Relaxed crystal structures

Eu2AlVO6 (Fm-3m), relaxed in r2SCAN:
{"group": "Fm-3m", "cell": {"a": 7.568}, "sites": [["Eu", "8c", 0.25, 0.25, 0.25], ["V", "4a", 0, 0, 0], ["Al", "4b", 0.5, 0.5, 0.5], ["O", "24e", 0.2514, 0, 0]]}
